Relaxed crystal structures

Cs3Er5P6S24 (Cc), relaxed in HSEsol:
{"group": "Cc", "cell": {"a": 15.946, "b": 12.914, "c": 20.547, "beta": 103.52}, "sites": [["Cs", "4a", 0, 0.1183, 0], ["Cs", "4a", 0.0726, 0.2498, 0.7402], ["Cs", "4a", 0.1306, 0.3774, 0.4239], ["Er", "4a", 0.2122, 0.3941, 0.1408], ["Er", "4a", 0.2658, 0.122, 0.2759], ["Er", "4a", 0.3162, 0.0531, 0.9608], ["Er", "4a", 0.3663, 0.1206, 0.6444], ["Er", "4a", 0.4178, 0.391, 0.7806], ["P", "4a", 0.0111, 0.4487, 0.0505], ["P", "4a", 0.1197, 0.0515, 0.3699], ["P", "4a", 0.2743, 0.1296, 0.1071], ["P", "4a", 0.2946, 0.3674, 0.6178], ["P", "4a", 0.3355, 0.37, 0.3035], ["P", "4a", 0.3583, 0.1274, 0.813], ["S", "4a", 0.0264, 0.1184, 0.4059], ["S", "4a", 0.0457, 0.4297, 0.1525], ["S", "4a", 0.0848, 0.069, 0.268], ["S", "4a", 0.1049, 0.3818, 0.0149], ["S", "4a", 0.147, 0.0982, 0.8949], ["S", "4a", 0.1776, 0.1815, 0.1476], ["S", "4a", 0.2087, 0.3303, 0.2708], ["S", "4a", 0.2327, 0.1291, 0.4022], ["S", "4a", 0.2346, 0.241, 0.5737], ["S", "4a", 0.2365, 0.007, 0.561], ["S", "4a", 0.2463, 0.402, 0.6999], ["S", "4a", 0.2559, 0.0937, 0.735], ["S", "4a", 0.2876, 0.4925, 0.5593], ["S", "4a", 0.2972, 0.2328, 0.0414], ["S", "4a", 0.3337, 0.2327, 0.8771], ["S", "4a", 0.3422, 0.4947, 0.3622], ["S", "4a", 0.3766, 0.0963, 0.1853], ["S", "4a", 0.3838, 0.4049, 0.2215], ["S", "4a", 0.3958, 0.0084, 0.3602], ["S", "4a", 0.397, 0.2436, 0.3473], ["S", "4a", 0.3986, 0.1301, 0.5181], ["S", "4a", 0.4219, 0.3293, 0.651], ["S", "4a", 0.4555, 0.1788, 0.7732], ["S", "4a", 0.4836, 0.0983, 0.0272]]}

CsEr2Cu3Se5 (Cmcm), relaxed in HSEsol:
{"group": "Cmcm", "cell": {"a": 4.058, "b": 14.493, "c": 16.985}, "sites": [["Cs", "4c", 0, 0.0618, 0.25], ["Er", "8f", 0, 0.1924, 0.5923], ["Cu", "4c", 0, 0.3461, 0.25], ["Cu", "8f", 0, 0.4167, 0.5329], ["Se", "4c", 0, 0.7611, 0.25], ["Se", "8f", 0, 0.1701, 0.07], ["Se", "8f", 0, 0.4378, 0.1128]]}

CsErZnTe3 (Cmcm), relaxed in HSEsol:
{"group": "Cmcm", "cell": {"a": 4.339, "b": 16.83, "c": 11.465}, "sites": [["Cs", "4c", 0, 0.2532, 0.25], ["Er", "4a", 0, 0, 0], ["Zn", "4c", 0, 0.5366, 0.25], ["Te", "4c", 0, 0.9398, 0.25], ["Te", "8f", 0, 0.3803, 0.5567]]}

CsErCdTe3 (Cmcm), relaxed in HSEsol:
{"group": "Cmcm", "cell": {"a": 4.443, "b": 16.848, "c": 11.613}, "sites": [["Cs", "4c", 0, 0.2499, 0.25], ["Er", "4a", 0, 0, 0], ["Cd", "4c", 0, 0.5382, 0.25], ["Te", "4c", 0, 0.9348, 0.25], ["Te", "8f", 0, 0.3787, 0.5449]]}

CsErTe2 (P63/mmc), relaxed in HSEsol:
{"group": "P6_3/mmc", "cell": {"a": 4.439, "c": 17.492}, "sites": [["Cs", "2c", "1/3", "2/3", 0.25], ["Er", "2a", 0, 0, 0], ["Te", "4f", "1/3", "2/3", 0.595]]}

CsErHgSe3 (Cmcm), relaxed in HSEsol:
{"group": "Cmcm", "cell": {"a": 4.184, "b": 15.907, "c": 10.889}, "sites": [["Cs", "4c", 0, 0.2555, 0.25], ["Er", "4a", 0, 0, 0], ["Hg", "4c", 0, 0.5458, 0.25], ["Se", "4c", 0, 0.9395, 0.25], ["Se", "8f", 0, 0.3809, 0.5399]]}

CsErZnSe3 (Cmcm), relaxed in HSEsol:
{"group": "Cmcm", "cell": {"a": 4.086, "b": 15.815, "c": 10.76}, "sites": [["Cs", "4c", 0, 0.2567, 0.25], ["Er", "4a", 0, 0, 0], ["Zn", "4c", 0, 0.5379, 0.25], ["Se", "4c", 0, 0.9443, 0.25], ["Se", "8f", 0, 0.3835, 0.5576]]}

CsErSe2 (R-3m), relaxed in HSEsol:
{"group": "R-3m", "cell": {"a": 4.153, "c": 24.657}, "sites": [["Cs", "3a", 0, 0, 0], ["Er", "3b", 0, 0, 0.5], ["Se", "6c", 0, 0, 0.2284]]}

CsErS2 (R-3m), relaxed in HSEsol:
{"group": "R-3m", "cell": {"a": 4.001, "c": 23.765}, "sites": [["Cs", "3a", 0, 0, 0], ["Er", "3b", 0, 0, 0.5], ["S", "6c", 0, 0, 0.2272]]}

CsErSiS4 (P212121), relaxed in HSEsol:
{"group": "P2_12_12_1", "cell": {"a": 6.281, "b": 6.592, "c": 17.529}, "sites": [["Cs", "4a", -0.018, 0.0079, 0.0315], ["Er", "4a", 0.2085, 0.5212, 0.728], ["Si", "4a", 0.2093, 0.0177, 0.3308], ["S", "4a", 0.056, 0.5132, 0.0972], ["S", "4a", 0.0645, 0.7506, 0.8517], ["S", "4a", 0.1026, 0.2482, 0.8421], ["S", "4a", 0.1032, 0.0786, 0.219]]}

CsEr2Ag3Te5 (Cmcm), relaxed in HSEsol:
{"group": "Cmcm", "cell": {"a": 4.475, "b": 16.197, "c": 18.22}, "sites": [["Cs", "4c", 0, 0.0577, 0.25], ["Ag", "4c", 0, 0.3413, 0.25], ["Ag", "8f", 0, 0.4175, 0.5363], ["Er", "8f", 0, 0.1922, 0.5945], ["Te", "4c", 0, 0.7442, 0.25], ["Te", "8f", 0, 0.1787, 0.0714], ["Te", "8f", 0, 0.4341, 0.1179]]}

CsEr2Cu3S5 (Cmcm), relaxed in HSEsol:
{"group": "Cmcm", "cell": {"a": 3.897, "b": 13.903, "c": 16.4}, "sites": [["Cs", "4c", 0, 0.0649, 0.25], ["Er", "8f", 0, 0.1924, 0.5928], ["Cu", "4c", 0, 0.3483, 0.25], ["Cu", "8f", 0, 0.4167, 0.5373], ["S", "4c", 0, 0.7669, 0.25], ["S", "8f", 0, 0.1711, 0.0684], ["S", "8f", 0, 0.4368, 0.11]]}

CsEr3Se5 (Pnma), relaxed in HSEsol:
{"group": "Pnma", "cell": {"a": 21.713, "b": 4.056, "c": 12.205}, "sites": [["Cs", "4c", 0.0931, 0.25, 0.15], ["Er", "4c", 0.1738, 0.25, 0.7996], ["Er", "4c", 0.1988, 0.25, 0.46], ["Er", "4c", 0.4463, 0.25, 0.1087], ["Se", "4c", 0.0466, 0.25, 0.7649], ["Se", "4c", 0.0696, 0.25, 0.4488], ["Se", "4c", 0.3016, 0.25, 0.8085], ["Se", "4c", 0.3153, 0.25, 0.1286], ["Se", "4c", 0.3267, 0.25, 0.4526]]}
